Relaxed surfaces of Ru5Os3PtPd (R3m)

Miller indices refer to the conventional cell with roughly a = 2.7 Å, c = 64.1 Å. A slab's termination, or an adsorbate's site, needn't be the most stable one. Unless it was free, the lattice is the bulk crystal's, which may come from another functional.

A (0001) slab (3 Os, 1 Pd, 1 Pt and 5 Ru atoms), relaxed in RPBE with the first 6 atoms held:
10
Lattice="2.7539 0 0 -1.3769 2.3849 0 0 0 34.0329" pbc="T T F"
Ru 0 0 11.577
Os 1.377 0.795 13.74
Ru 0 0 15.921
Os 1.377 0.795 18.075
Ru 0 0 20.255
Os 1.377 0.795 22.428
Pd 0 0 7.215
Ru 1.377 0.795 9.497
Ru 0 0 24.512
Pt 1.377 0.795 26.815

A (0001) slab with H added as an adsorbate (1 H, 12 Os, 4 Pd, 4 Pt and 20 Ru atoms), relaxed in RPBE with the first 32 atoms held:
41
Lattice="5.5077 0 0 -2.7539 4.7698 0 0 0 34.0329" pbc="T T F"
Pt 1.377 0.795 5.968
Pt 4.131 0.795 5.968
Pt 0 3.18 5.968
Pt 2.754 3.18 5.968
Ru 0 0 8.271
Ru 2.754 0 8.271
Ru -1.377 2.385 8.271
Ru 1.377 2.385 8.271
Os 1.377 0.795 10.355
Os 4.131 0.795 10.355
Os 0 3.18 10.355
Os 2.754 3.18 10.355
Ru 0 0 12.528
Ru 2.754 0 12.528
Ru -1.377 2.385 12.528
Ru 1.377 2.385 12.528
Os 1.377 0.795 14.708
Os 4.131 0.795 14.708
Os 0 3.18 14.708
Os 2.754 3.18 14.708
Ru 0 0 16.862
Ru 2.754 0 16.862
Ru -1.377 2.385 16.862
Ru 1.377 2.385 16.862
Os 1.377 0.795 19.043
Os 4.131 0.795 19.043
Os 0 3.18 19.043
Os 2.754 3.18 19.043
Ru 0 0 21.206
Ru 2.754 0 21.206
Ru -1.377 2.385 21.206
Ru 1.377 2.385 21.206
Ru 1.387 0.789 23.285
Ru 4.121 0.789 23.285
Ru 0 3.191 23.285
Ru 2.754 3.18 23.292
Pd 2.754 0 25.574
Pd 1.387 2.391 25.587
Pd 4.121 2.391 25.587
Pd 2.754 4.758 25.587
H 0 1.59 26.482

A (0001) slab with H added as an adsorbate (1 H, 12 Os, 4 Pd, 4 Pt and 20 Ru atoms), relaxed in RPBE with the first 32 atoms held:
41
Lattice="5.5077 0 0 -2.7539 4.7698 0 0 0 34.0329" pbc="T T F"
Pt 1.377 0.795 5.968
Pt 4.131 0.795 5.968
Pt 0 3.18 5.968
Pt 2.754 3.18 5.968
Ru 0 0 8.271
Ru 2.754 0 8.271
Ru -1.377 2.385 8.271
Ru 1.377 2.385 8.271
Os 1.377 0.795 10.355
Os 4.131 0.795 10.355
Os 0 3.18 10.355
Os 2.754 3.18 10.355
Ru 0 0 12.528
Ru 2.754 0 12.528
Ru -1.377 2.385 12.528
Ru 1.377 2.385 12.528
Os 1.377 0.795 14.708
Os 4.131 0.795 14.708
Os 0 3.18 14.708
Os 2.754 3.18 14.708
Ru 0 0 16.862
Ru 2.754 0 16.862
Ru -1.377 2.385 16.862
Ru 1.377 2.385 16.862
Os 1.377 0.795 19.043
Os 4.131 0.795 19.043
Os 0 3.18 19.043
Os 2.754 3.18 19.043
Ru 0 0 21.206
Ru 2.754 0 21.206
Ru -1.377 2.385 21.206
Ru 1.377 2.385 21.206
Ru 1.376 0.794 23.285
Ru 4.132 0.794 23.285
Ru 0 3.18 23.286
Ru 2.754 3.182 23.285
Pd 0 0 25.542
Pd 2.754 0.013 25.603
Pd 1.389 2.378 25.603
Pd 4.119 2.378 25.603
H 0 3.18 26.479

A (0001) slab with H added as an adsorbate (1 H, 12 Os, 4 Pd, 4 Pt and 20 Ru atoms), relaxed in RPBE with the first 32 atoms held:
41
Lattice="5.5077 0 0 -2.7539 4.7698 0 0 0 34.0329" pbc="T T F"
Pd 0 0 5.965
Pd 2.754 0 5.965
Pd -1.377 2.385 5.965
Pd 1.377 2.385 5.965
Ru 1.377 0.795 8.247
Ru 4.131 0.795 8.247
Ru 0 3.18 8.247
Ru 2.754 3.18 8.247
Ru 0 0 10.327
Ru 2.754 0 10.327
Ru -1.377 2.385 10.327
Ru 1.377 2.385 10.327
Os 1.377 0.795 12.49
Os 4.131 0.795 12.49
Os 0 3.18 12.49
Os 2.754 3.18 12.49
Ru 0 0 14.671
Ru 2.754 0 14.671
Ru -1.377 2.385 14.671
Ru 1.377 2.385 14.671
Os 1.377 0.795 16.825
Os 4.131 0.795 16.825
Os 0 3.18 16.825
Os 2.754 3.18 16.825
Ru 0 0 19.005
Ru 2.754 0 19.005
Ru -1.377 2.385 19.005
Ru 1.377 2.385 19.005
Os 1.377 0.795 21.178
Os 4.131 0.795 21.178
Os 0 3.18 21.178
Os 2.754 3.18 21.178
Ru -1.377 2.385 23.255
Ru 1.377 2.421 23.259
Ru 0.031 4.752 23.259
Ru 2.722 4.752 23.259
Pt 1.377 0.795 25.601
Pt 4.131 0.794 25.568
Pt 0.001 3.181 25.568
Pt 2.753 3.181 25.568
H 1.377 0.795 27.175
